Relaxed structures: amorphous SiO2/HfO2 with an oxide layer of 75% Ti and 25% Po

Each slab has the added oxide between SiO2 below and HfO2 above. Learned potentials melted, quenched and relaxed it. DFT then relaxed only its middle, for up to 12 steps.

A slab (Hf24O112Po2Si24Ti6), relaxed in r2SCAN:
168
Lattice="10.5 0 0 0 10.5 0 0 0 29" pbc="T T F"
O 9.397 2.346 5.154
O 0.727 4.237 5.188
O 8.346 4.826 5.161
O 1.41 1.772 5.624
Si 9.644 3.925 5.556
O 10.32 10.194 5.645
O 3.377 3.662 5.831
O 6.551 6.678 5.768
Si 10.37 1.303 5.94
Si 1.814 3.294 6.034
O 2.364 9.515 6.149
Si 7.235 5.285 6.278
O 6.019 4.172 6.423
O 4.699 8.564 6.373
Si 0.819 9.331 6.6
O 4.219 6.012 6.692
Si 4.443 4.417 6.815
Si 5.361 7.169 6.76
O 0.429 7.787 6.928
O 9.6 4.135 7.143
Si 3.451 9.07 7.277
O 9.992 1.498 7.522
O 1.483 3.366 7.632
O 7.773 5.666 7.787
O 2.749 7.837 8.115
O 0.869 9.965 8.1
O 4.112 3.984 8.34
Si 0.24 4.218 8.261
Si 1.226 7.245 8.277
O 5.928 7.349 8.287
O 4.053 10.207 8.28
O 0.948 5.666 8.373
Si 10.428 0.563 8.775
Si 7.229 6.703 8.958
O 8.114 8.024 9.301
O 6.487 10.284 9.253
O 9.063 10.472 9.329
Si 4.945 0.192 9.543
O 10.438 3.682 9.747
O 4.738 1.828 9.799
Si 4.054 3.322 9.79
O 0.859 7.588 9.805
Si 7.838 9.566 9.82
O 0.835 1.247 9.894
O 6.785 5.925 10.32
O 2.542 3.161 10.405
Si 0.979 2.707 10.527
O 4.728 4.39 10.834
O 4.483 9.959 10.897
O 4.606 7.23 11.035
Si 5.437 5.845 11.243
Si 1.028 7.832 11.409
O 7.797 9.61 11.424
O 2.437 8.615 11.634
O 10.332 8.899 11.58
Si 4.032 8.612 11.726
O 0.593 2.585 12.064
Si 8.983 9.078 12.425
O 0.95 6.636 12.485
O 5.654 5.719 12.843
O 8.436 7.623 12.895
Po 3.679 2.263 13.089
O 4.571 8.88 13.223
O 9.373 10.127 13.545
Si 0.527 2.834 13.662
O 8.07 5.159 13.832
O 3.194 5.92 13.758
O 0.1 4.35 13.964
O 4.593 3.691 14.137
Si 4.646 5.354 14.072
O 2.015 2.361 14.17
Si 8.46 6.693 14.196
O 4.526 1.056 14.339
Ti 1.357 6.033 14.334
O 9.803 2.091 14.422
O 6.9 10.02 14.446
Ti 5.222 9.756 14.734
Ti 8.721 3.796 14.846
O 9.935 6.794 14.911
Hf 8.596 0.474 15.146
O 7.336 2.359 15.142
O 7.379 7.319 15.239
O 5.34 5.696 15.534
O 1.711 7.529 15.533
O 1.792 4.962 15.733
O 4.94 8.232 15.926
Si 6.075 7.069 16.125
O 9.61 9.414 16.153
O 2.807 9.883 16.197
O 8.836 4.593 16.328
Po 5.616 2.249 16.4
O 5.56 0.241 16.476
Ti 10.352 7.882 16.487
Ti 2.891 8.192 16.799
O 8.831 1.097 17.035
O 2.029 2.226 17.028
Hf 1.85 4.172 17.537
O 6.465 6.91 17.691
O 9.204 7.167 17.727
Hf 2.261 0.481 17.833
O 10.473 3.383 17.945
O 1.22 8.42 17.87
O 3.915 4.021 17.962
O 3.781 6.81 17.982
O 6.66 1.86 18.086
O 4.094 1.41 18.2
O 7.4 9.594 18.238
Hf 9.241 4.967 18.335
O 7.187 4.451 18.373
O 0.662 5.763 18.362
Ti 9.065 0.088 18.478
O 0.377 0.579 18.572
Hf 5.36 5.269 18.554
O 3.641 9.418 18.572
Hf 5.561 10.456 18.661
Hf 0.292 7.419 19.533
Hf 7.558 7.944 19.458
Hf 0.298 2.382 19.668
Hf 3.724 2.679 19.748
O 1.955 3.666 19.661
O 9.348 8.942 19.65
Hf 7.23 2.851 19.786
Hf 3.934 7.814 19.765
O 5.749 8.887 19.935
O 8.822 1.212 19.982
O 9.1 3.701 19.969
O 2.205 1.191 20.106
O 5.422 3.816 20.052
O 8.998 6.39 20.083
O 5.629 1.207 20.239
O 5.472 6.436 20.151
O 2.129 6.968 20.238
O 0.315 2.392 21.814
O 3.821 2.388 21.812
O 7.321 2.389 21.813
O 0.314 7.643 21.827
O 3.82 7.639 21.824
O 7.322 7.641 21.826
O 0.323 5.116 22.02
O 3.823 5.114 22.016
O 7.325 5.114 22.018
O 0.322 10.363 22.013
O 3.822 10.361 22.01
O 7.324 10.361 22.013
Hf 2.072 0.977 22.295
Hf 5.574 0.976 22.296
Hf 9.072 0.979 22.298
Hf 2.073 6.229 22.309
Hf 5.575 6.228 22.309
Hf 9.072 6.232 22.313
Hf 0.323 3.64 23.401
Hf 3.823 3.639 23.398
Hf 7.324 3.638 23.401
Hf 0.322 8.896 23.408
Hf 3.823 8.895 23.405
Hf 7.323 8.894 23.407
O 2.072 2.346 23.766
O 5.573 2.345 23.767
O 9.071 2.346 23.773
O 2.076 4.787 23.832
O 5.573 4.785 23.831
O 9.074 4.787 23.833
O 2.07 7.6 23.78
O 5.572 7.599 23.781
O 9.07 7.6 23.788
O 2.074 10.041 23.826
O 5.572 10.041 23.827
O 9.073 10.043 23.829

A slab (Hf24O112Po2Si24Ti6), relaxed in r2SCAN:
168
Lattice="10.5 0 0 0 10.5 0 0 0 29" pbc="T T F"
O 6.332 1.3 5.15
O 9.19 0.723 5.17
O 3.861 0.31 5.313
O 1.359 10.039 5.396
O 3.289 8.157 5.577
O 3.444 5.372 5.729
Si 7.74 1.018 5.924
Si 10.483 0.13 6.042
Si 4.929 1.329 6.003
Si 2.856 9.693 5.959
O 4.402 2.863 6.084
Si 3.821 6.833 6.356
O 5.456 6.79 6.373
O 7.414 4.981 6.643
O 1.947 3.514 6.729
Si 3.469 4.04 6.679
O 8.003 7.577 6.739
O 7.447 10.14 6.706
O 0.426 1.409 6.912
O 7.867 2.301 6.911
O 9.841 3.925 6.877
O 9.927 9.384 6.915
Si 6.879 6.454 7.068
Si 0.567 2.962 7.303
Si 8.284 3.799 7.338
Si 8.409 9.022 7.344
O 5.157 0.792 7.537
O 3.045 9.826 7.589
O 3.082 6.84 7.834
O 3.98 4.497 8.184
O 5.314 8.679 8.357
Si 4.472 10.071 8.363
O 6.716 6.516 8.687
O 0.556 2.949 8.921
O 8.104 3.951 8.93
O 8.279 9.181 8.936
Si 3.396 5.768 9.024
Si 5.708 7.501 9.473
O 10.134 0.421 9.632
O 3.961 0.082 9.829
O 4.466 6.561 9.949
O 2.206 5.217 9.958
Si 0.238 1.868 10.065
Si 9.169 9.743 10.189
Si 8.188 3.505 10.461
O 6.754 2.775 10.639
O 1.724 1.612 10.708
O 9.448 2.525 10.845
O 6.355 8.105 10.818
O 10.146 8.636 10.857
Si 3.205 0.962 10.981
O 8.126 10.265 11.331
O 4.285 2.095 11.398
O 8.24 4.81 11.414
Si 1.71 5.32 11.508
O 1.548 6.925 11.732
O 0.237 4.713 11.816
Si 5.758 2.532 11.872
Si 0.259 7.824 12.125
O 2.936 0.023 12.268
O 2.69 4.521 12.517
Si 9.358 5.247 12.512
O 9.536 6.868 12.634
Ti 6.271 7.996 12.622
O 5.563 3.894 12.712
Si 7.713 0.318 12.8
O 6.542 1.431 12.766
O 4.599 7.915 12.988
O 6.705 6.317 13.242
O 0.836 8.794 13.279
O 9.068 0.858 13.509
O 6.896 9.591 13.598
Si 5.761 5.104 13.732
Ti 2.221 9.893 13.784
O 8.951 4.593 13.931
O 0.887 2.775 14.028
Ti 2.231 4.013 14.252
O 4.346 5.615 14.324
Ti 10.355 1.47 14.684
O 1.148 5.342 14.705
Ti 4.101 7.432 14.82
O 3.664 9.373 14.772
O 1.296 0.392 14.924
O 4.575 1.387 15.102
O 6.46 4.395 15.069
Hf 5.53 10.2 15.472
O 6.857 1.32 15.797
O 3.198 3.542 15.788
O 9.843 7.238 15.76
O 5.478 7.899 15.772
O 9.179 2.563 15.899
Po 8.34 4.699 15.94
O 2.55 7.311 15.896
O 9.447 0.127 16.128
Hf 5.205 2.913 16.215
Ti 0.954 6.434 16.163
Si 8.309 1.251 16.494
O 7.325 9.384 16.58
Hf 9.193 8.668 17.03
O 7.137 3.527 17.26
O 7.712 6.736 17.361
O 4.773 9.911 17.421
O 1.223 5.091 17.493
O 4.566 4.502 17.729
O 4.353 2.025 17.79
O 1.217 2.146 17.766
O 0.696 7.599 17.834
Hf 2.711 3.484 18.008
Hf 6.195 8.414 17.993
Po 2.753 8.582 18.007
O 8.054 1.287 18.094
O 4.422 7.295 18.143
O 8.191 8.567 18.845
O 10.146 10.087 18.779
O 9.223 4.708 18.931
Hf 7.829 3.22 19.141
Hf 4.614 0.796 19.31
Hf 0.969 1.046 19.324
Hf 4.717 5.631 19.347
Hf 0.973 6.071 19.333
O 2.741 10.236 19.269
Hf 8.064 6.348 19.358
O 6.247 9.991 19.436
O 2.742 4.868 19.546
O 6.605 4.782 19.592
Hf 8.261 10.49 19.615
O 6.209 7.236 19.844
O 2.458 7.452 19.774
O 9.611 1.967 19.937
O 6.271 2.07 19.926
O 2.808 2.165 19.862
O 9.845 7.077 19.999
O 1.01 0.824 21.522
O 4.506 0.825 21.524
O 8.009 0.825 21.523
O 1.01 6.075 21.527
O 4.507 6.074 21.528
O 8.006 6.076 21.527
O 1.007 3.346 21.715
O 4.508 3.347 21.72
O 8.008 3.347 21.718
O 1.008 8.596 21.718
O 4.511 8.599 21.717
O 8.007 8.596 21.721
Hf 2.757 2.229 22.008
Hf 6.257 2.229 22.008
Hf 9.758 2.228 22.008
Hf 2.759 7.479 22.011
Hf 6.257 7.478 22.014
Hf 9.758 7.478 22.012
Hf 1.008 4.812 23.106
Hf 4.507 4.813 23.109
Hf 8.008 4.813 23.107
Hf 1.009 10.063 23.104
Hf 4.509 10.063 23.105
Hf 8.009 10.062 23.107
O 6.259 0.847 23.475
O 9.758 0.848 23.477
O 2.757 0.853 23.48
O 2.755 3.661 23.535
O 6.259 3.657 23.537
O 9.758 3.659 23.535
O 2.758 6.103 23.483
O 6.255 6.098 23.483
O 9.758 6.099 23.481
O 2.759 8.913 23.534
O 6.257 8.907 23.542
O 9.759 8.909 23.538

A slab (Hf24O112Po2Si24Ti6), relaxed in r2SCAN:
168
Lattice="10.5 0 0 0 10.5 0 0 0 29" pbc="T T F"
O 3.067 4.83 5.264
O 4.667 7.1 5.332
O 5.625 4.54 5.384
O 2.52 8.545 5.459
O 5.421 1.825 5.645
O 1.335 2.779 5.674
O 0.708 10.421 5.717
Si 4.436 5.567 5.778
O 0.04 7.7 5.794
O 4.965 9.688 5.777
O 9.241 5.176 5.905
O 7.597 3.036 6.143
Si 4.02 8.399 6.069
O 3.071 0.876 6.165
Si 5.995 3.208 6.249
Si 1.106 8.886 6.177
Si 1.522 1.25 6.279
Si 2.011 4.146 6.306
Si 4.64 0.647 6.411
Si 10.241 6.297 6.572
O 1.077 5.396 6.76
Si 8.636 4.002 6.874
O 4.352 5.691 7.399
O 9.753 3.099 7.615
O 2.792 3.655 7.659
O 3.855 8.33 7.698
O 1.115 1.322 7.824
O 5.402 3.393 7.773
O 1.316 8.785 7.803
O 5.012 0.699 7.995
O 7.817 4.798 8.03
O 9.558 6.74 7.991
Si 4.153 4.334 8.258
Si 10.461 2.067 8.633
Si 2.661 8.774 8.721
Si 8.626 5.834 8.96
O 9.507 0.915 9.315
O 3.069 10.22 9.351
Si 4.525 0.414 9.528
O 7.55 6.732 9.731
O 0.602 2.951 9.802
O 3.967 4.654 9.798
O 9.548 5.066 10.009
O 2.674 7.839 10.055
O 5.738 9.955 10.088
O 4.306 1.596 10.643
Si 9.567 0.281 10.819
O 10.263 9.329 10.955
Si 4.266 5.128 11.321
O 5.608 5.985 11.347
Si 7.054 6.636 11.27
O 8.055 0.109 11.423
Si 0.612 2.753 11.391
Si 6.65 9.711 11.391
Si 9.604 5.374 11.585
O 10.291 1.401 11.738
Si 2.957 7.75 11.685
O 7.057 8.182 11.691
O 2.136 2.676 11.795
O 3.092 6.101 11.897
O 10.418 6.725 11.853
Si 3.706 2.312 12.008
O 10.415 4.058 12.121
O 8.088 5.667 12.097
O 4.399 3.774 12.172
Si 0.066 8.318 12.228
O 4.212 8.468 12.393
O 1.667 8.363 12.463
O 6.026 10.271 12.767
O 3.778 1.556 13.408
O 9.591 8.701 13.435
Ti 7.675 0.508 13.878
O 6.925 2.036 14.091
Po 1.488 4.947 14.235
Hf 5.142 8.987 14.166
O 9.445 0.829 14.465
O 6.106 7.312 14.527
O 1.596 2.964 14.579
O 9.91 4.099 14.775
O 6.619 4.524 14.888
O 3.436 4.876 15.035
O 6.909 9.854 15.031
O 3.548 7.669 15.209
O 1.101 8.827 15.195
O 3.532 10.085 15.247
Hf 3.145 1.718 15.331
Ti 10.269 2.257 15.46
O 8.867 6.821 15.509
Ti 6.994 6.106 15.579
Po 9.584 8.799 15.634
Ti 6.665 2.895 15.793
Si 2.58 8.867 15.829
O 0.925 5.962 15.877
O 1.241 1.166 16.042
O 5.012 1.968 15.975
O 8.367 2.202 16.243
Ti 3.885 6.112 16.264
Ti 9.681 5.078 16.42
O 5.587 6.077 16.918
O 10.469 3.29 17.118
O 7.928 5.155 17.103
O 3.03 2.928 17.395
O 2.509 8.508 17.393
O 6.5 2.932 17.726
O 2.927 5.801 17.749
O 10.194 8.385 17.699
O 3.1 0.506 17.896
O 10.002 0.66 17.902
O 6.454 0.33 17.975
O 10.223 5.718 18.047
Hf 1.402 1.766 18.092
Hf 8.125 1.553 18.199
Hf 4.796 1.745 18.186
Hf 1.254 6.995 18.284
O 7.18 7.739 18.73
Hf 6.72 5.859 18.872
O 4.643 8.409 19.17
Hf 10.205 9.707 19.337
Hf 3.184 4.372 19.372
Hf 6.351 9.416 19.421
Hf 3.111 9.55 19.368
O 8.793 2.828 19.465
O 1.351 3.221 19.471
Hf 10.062 4.296 19.494
O 4.471 2.963 19.628
O 1.343 8.402 19.687
O 1.283 0.454 19.768
O 4.891 5.619 19.758
O 8.321 10.492 19.764
O 4.766 0.358 19.875
O 8.391 5.549 19.901
O 1.421 5.722 19.881
O 3.089 4.436 21.514
O 6.588 4.437 21.512
O 10.091 4.438 21.513
O 3.089 9.686 21.512
O 6.59 9.687 21.509
O 10.09 9.688 21.511
O 3.091 1.714 21.706
O 6.59 1.713 21.705
O 10.091 1.715 21.706
O 3.09 6.962 21.709
O 6.591 6.963 21.705
O 10.091 6.964 21.706
Hf 1.34 0.601 21.996
Hf 4.84 0.6 21.995
Hf 8.341 0.601 21.994
Hf 1.339 5.85 21.998
Hf 4.84 5.85 21.997
Hf 8.341 5.85 21.997
Hf 3.091 3.185 23.097
Hf 6.59 3.185 23.096
Hf 10.091 3.186 23.095
Hf 3.091 8.436 23.096
Hf 6.591 8.436 23.093
Hf 10.091 8.437 23.096
O 1.341 2.038 23.52
O 4.84 2.04 23.52
O 8.34 2.038 23.519
O 1.338 4.481 23.472
O 4.84 4.482 23.472
O 8.34 4.479 23.469
O 1.34 7.289 23.522
O 4.842 7.291 23.519
O 8.341 7.289 23.521
O 1.338 9.731 23.47
O 4.841 9.731 23.469
O 8.339 9.73 23.467

A slab (Hf24O112Po2Si24Ti6), relaxed in r2SCAN:
168
Lattice="10.5 0 0 0 10.5 0 0 0 29" pbc="T T F"
O 4.816 9.271 5.211
O 5.303 1.534 5.338
O 2.946 6.941 5.435
O 7.318 10.379 5.423
O 1.127 8.597 5.526
O 5.71 4.229 5.639
Si 5.718 0.02 5.785
O 1.994 0.681 5.855
O 5.503 6.865 5.919
Si 4.252 7.87 5.927
O 0.053 6.23 6.002
O 7.854 5.862 6.137
Si 1.434 7.113 6.12
O 9.991 10.393 6.129
Si 5.011 2.874 6.22
O 3.381 3.003 6.186
O 0.699 2.908 6.295
Si 8.499 0.38 6.435
O 8.59 2.023 6.412
Si 6.28 5.552 6.426
Si 1.025 9.971 6.354
Si 2.096 2.129 6.611
Si 9.253 5.872 6.97
Si 9.8 2.844 7.142
O 5.594 0.103 7.408
O 3.852 8.416 7.394
O 9.397 4.352 7.508
O 1.685 7.072 7.74
O 5.571 2.79 7.764
O 1.512 9.627 7.884
O 8.112 10.235 7.878
O 6.005 5.307 8.027
O 2.183 1.842 8.215
O 9.069 6.907 8.233
Si 2.499 8.381 8.276
O 10.091 1.973 8.479
Si 6.66 10.375 8.59
Si 5.738 3.947 8.903
Si 0.981 1.82 9.313
O 6.394 8.895 9.353
O 4.291 4.121 9.679
Si 9.718 7.319 9.687
O 6.449 0.908 9.806
O 2.638 8.635 9.867
O 0.055 8.683 9.892
O 6.842 3.937 10.085
O 1.142 0.485 10.168
O 0.973 3.057 10.341
O 0.084 6.182 10.452
O 8.393 7.603 10.514
Si 6.826 7.848 10.504
Si 1.348 9.431 10.54
O 6.047 6.425 10.552
O 4.489 2.031 11.161
Si 4.121 3.587 11.21
Si 5.766 1.051 11.294
Si 6.511 5.033 11.283
Si 1.194 3.285 11.929
O 5.06 10.203 11.853
O 2.746 3.784 11.998
O 5.235 4.403 12.108
Si 0.388 6.135 12.06
O 6.765 8.348 12.08
O 7.773 5.275 12.21
O 1.482 9.489 12.154
O 6.866 1.551 12.323
O 0.305 4.547 12.461
O 1.831 6.699 12.477
O 0.907 1.929 12.745
O 9.74 6.941 12.891
Si 5.554 9.101 12.923
Ti 0.676 0.198 13.301
O 4.311 8.162 13.25
O 9.517 10.086 13.259
O 8.818 2.985 13.62
Hf 8.534 8.364 13.674
Ti 2.968 7.118 13.857
Ti 7.259 2.128 14.052
Po 8.476 4.918 14.084
O 6.464 9.543 14.172
O 3.728 5.629 14.336
O 6.701 4.044 14.609
O 7.434 6.942 14.72
O 5.381 1.914 14.771
O 2.835 2.836 14.922
Hf 4.587 3.87 14.892
O 1.435 0.272 15.009
O 7.733 1.012 15.331
O 2.053 7.989 15.287
O 9.526 8.158 15.376
O 0.399 5.449 15.795
Hf 5.946 0.27 15.896
Ti 1.665 1.979 15.885
O 0.063 2.862 15.885
O 4.048 9.902 15.886
Ti 0.58 7.261 16.385
Ti 2.446 9.613 16.509
O 4.469 4.29 16.726
Hf 7.861 7.527 16.663
Si 0.376 4.175 16.814
O 6.663 9.104 16.903
O 0.567 9.109 17.206
O 2.282 0.899 17.349
O 1.8 3.645 17.442
O 6.811 6.127 17.475
O 9.613 6.83 17.521
O 1.863 6.668 17.686
O 5.955 0.899 17.863
O 9.817 4.305 18.063
O 9.593 1.03 18.156
Hf 3.564 4.151 18.422
O 2.901 9.146 18.448
O 8.321 8.533 18.761
Hf 10.037 9.644 18.787
Hf 6.419 9.519 18.93
O 5.573 3.988 19.097
O 3.735 2.348 19.187
Hf 2.813 0.559 19.298
Hf 6.11 6.001 19.272
O 5.415 7.88 19.25
Po 9.737 2.546 19.434
Hf 2.425 7.333 19.429
Hf 5.998 2.038 19.54
Hf 9.78 6.347 19.451
O 7.833 2.886 19.591
O 3.897 5.764 19.631
O 0.516 8.041 19.709
O 4.68 0.109 19.986
O 0.918 0.248 19.959
O 7.579 0.244 20.019
O 0.97 5.49 20.003
O 7.958 5.663 20.013
O 2.62 1.518 21.607
O 6.116 1.514 21.608
O 9.62 1.513 21.613
O 2.622 6.768 21.614
O 6.118 6.764 21.617
O 9.617 6.763 21.617
O 2.615 4.241 21.809
O 6.116 4.24 21.808
O 9.621 4.237 21.808
O 2.616 9.492 21.812
O 6.119 9.486 21.807
O 9.617 9.488 21.804
Hf 0.866 0.104 22.094
Hf 4.369 0.101 22.095
Hf 7.867 0.103 22.094
Hf 0.867 5.352 22.102
Hf 4.366 5.354 22.102
Hf 7.869 5.353 22.099
Hf 2.617 2.765 23.194
Hf 6.115 2.766 23.192
Hf 9.618 2.767 23.195
Hf 2.617 8.018 23.199
Hf 6.118 8.015 23.199
Hf 9.618 8.02 23.196
O 0.875 1.471 23.567
O 4.369 1.471 23.566
O 7.86 1.475 23.564
O 0.866 3.912 23.627
O 4.363 3.912 23.623
O 7.869 3.914 23.619
O 0.874 6.724 23.571
O 4.368 6.721 23.576
O 7.869 6.723 23.572
O 0.863 9.165 23.621
O 4.369 9.161 23.62
O 7.868 9.165 23.62

A slab (Hf24O112Po2Si24Ti6), relaxed in r2SCAN:
168
Lattice="10.5 0 0 0 10.5 0 0 0 29" pbc="T T F"
O 3.835 1.949 5.205
O 5.42 7.312 5.204
O 4.566 9.791 5.287
O 7.179 9.641 5.365
O 4.214 4.76 5.452
O 2.009 0.063 5.638
O 2.869 7.014 5.743
O 0.617 8.298 5.695
O 9.753 10.49 5.697
Si 3.579 0.453 5.848
O 0.619 5.64 5.831
Si 5.799 8.831 5.77
Si 4.319 6.324 5.947
O 7.817 1.751 6.054
Si 3.627 3.347 6.051
Si 8.202 0.136 6.177
O 2.006 3.444 6.228
Si 0.658 9.84 6.193
O 9.778 3.491 6.339
Si 1.352 7.005 6.291
Si 0.667 4.243 6.661
Si 8.435 2.931 7.039
O 3.978 0.544 7.426
O 4.425 3.103 7.447
O 5.976 8.555 7.363
O 4.625 6.351 7.55
O 7.401 4.099 7.562
O 0.725 9.852 7.802
O 8.092 10.269 7.772
O 1.272 7.04 7.925
Si 4.677 1.736 8.285
O 0.771 4.534 8.259
O 8.822 2.155 8.406
Si 5.634 7.336 8.376
O 6.238 1.427 8.609
Si 7.788 0.97 8.82
O 6.863 6.361 8.825
Si 6.996 4.788 9.035
Si 1.463 5.798 9.019
Si 1.104 10.124 9.345
O 2.553 9.458 9.54
O 2.972 5.489 9.585
O 4.855 8.064 9.569
O 3.93 1.939 9.701
O 5.555 4.266 9.677
O 1.046 1.176 9.865
O 8.728 7.671 9.893
O 8.386 4.92 9.969
O 8.141 0.057 10.155
O 0.389 6.103 10.197
O 0.048 9.371 10.315
Si 9.281 6.223 10.416
Si 3.783 8.886 10.437
Si 8.958 9.18 10.546
Si 4.237 4.978 10.568
O 4.516 10.222 10.998
Si 4.043 1.257 11.147
O 5.164 6.097 11.3
Si 1.068 1.806 11.393
O 0.713 3.387 11.475
O 3.185 7.958 11.597
O 3.545 4.269 11.845
O 2.607 1.407 11.923
O 9.359 6.267 12.096
O 8.646 8.849 12.097
O 5.113 1.873 12.178
O 0.056 1.011 12.388
O 7.792 2.064 12.439
Si 5.831 5.757 12.747
O 6.387 4.221 12.783
O 6.959 6.907 12.808
Ti 0.239 4.544 12.889
Si 8.448 7.444 12.88
Si 6.388 2.604 13.011
Po 1.854 8.465 13.109
Ti 9.197 1.544 13.528
O 1.857 6.393 13.511
O 9.427 3.714 13.634
Ti 3.218 4.62 13.784
O 3.357 9.705 13.808
O 4.756 5.889 13.95
O 1.4 3.903 14.091
O 8.443 0.076 14.189
Hf 4.101 1.141 14.29
O 3.782 3.077 14.281
O 6.048 1.968 14.442
O 9.001 7.652 14.361
O 10.19 1.916 15.205
O 1.6 8.433 15.181
O 0.014 5.568 15.379
O 6.852 6.352 15.503
Ti 8.897 9.297 15.481
O 4.944 0.003 15.686
O 2.466 0.951 15.665
O 3.216 5.176 15.706
Ti 10.489 3.637 15.773
O 10.367 10.093 15.845
Hf 1.784 6.538 15.877
Hf 8.654 6.125 16.167
Hf 5.051 6.149 16.266
Hf 3.137 9.55 16.282
O 3.615 7.599 16.428
O 8.824 4.075 16.533
Ti 0.766 0.95 16.675
O 9.247 7.885 16.841
O 7.585 9.708 16.753
O 0.907 2.983 17.204
Hf 6.121 0.447 17.276
O 1.686 9.807 17.631
O 6.754 2.188 17.686
O 5.687 4.884 17.652
O 1.25 6.278 17.739
O 5.747 7.637 17.917
O 4.276 10.217 18.022
O 7.973 6.091 18.164
O 10.382 0.921 18.288
Hf 7.672 3.814 18.28
Hf 7.914 8.278 18.369
O 6.582 10.011 19.082
O 9.241 3.252 19.286
O 3.903 6.274 19.311
Hf 5.859 5.942 19.438
O 9.37 8.976 19.384
Hf 0.672 9.701 19.438
Hf 0.52 2.592 19.491
Hf 1.986 6.113 19.498
Po 4.913 8.918 19.515
O 1.654 4.203 20.004
O 6.827 4.336 20.044
O 1.737 8.025 20.042
O 1.564 0.892 20.123
O 6.783 7.681 20.11
O 0.37 2.559 21.717
O 5.615 2.575 21.716
O 0.373 6.062 21.718
O 5.618 6.065 21.716
O 0.366 9.568 21.712
O 5.617 9.562 21.709
O 2.894 2.569 21.915
O 8.143 2.568 21.911
O 2.897 6.066 21.912
O 8.149 6.063 21.905
O 2.894 9.567 21.904
O 8.14 9.564 21.915
Hf 1.778 0.816 22.198
Hf 7.031 0.817 22.197
Hf 1.781 4.317 22.203
Hf 7.027 4.317 22.201
Hf 1.781 7.817 22.195
Hf 7.03 7.812 22.197
Hf 4.365 2.568 23.302
Hf 9.615 2.564 23.299
Hf 4.366 6.067 23.301
Hf 9.614 6.062 23.299
Hf 4.364 9.566 23.292
Hf 9.617 9.563 23.297
O 0.408 0.812 23.671
O 3.217 0.815 23.723
O 5.657 0.818 23.664
O 8.468 0.817 23.725
O 0.408 4.312 23.673
O 3.217 4.32 23.733
O 5.659 4.319 23.676
O 8.467 4.317 23.727
O 0.408 7.819 23.665
O 3.218 7.82 23.722
O 5.658 7.817 23.668
O 8.468 7.809 23.725
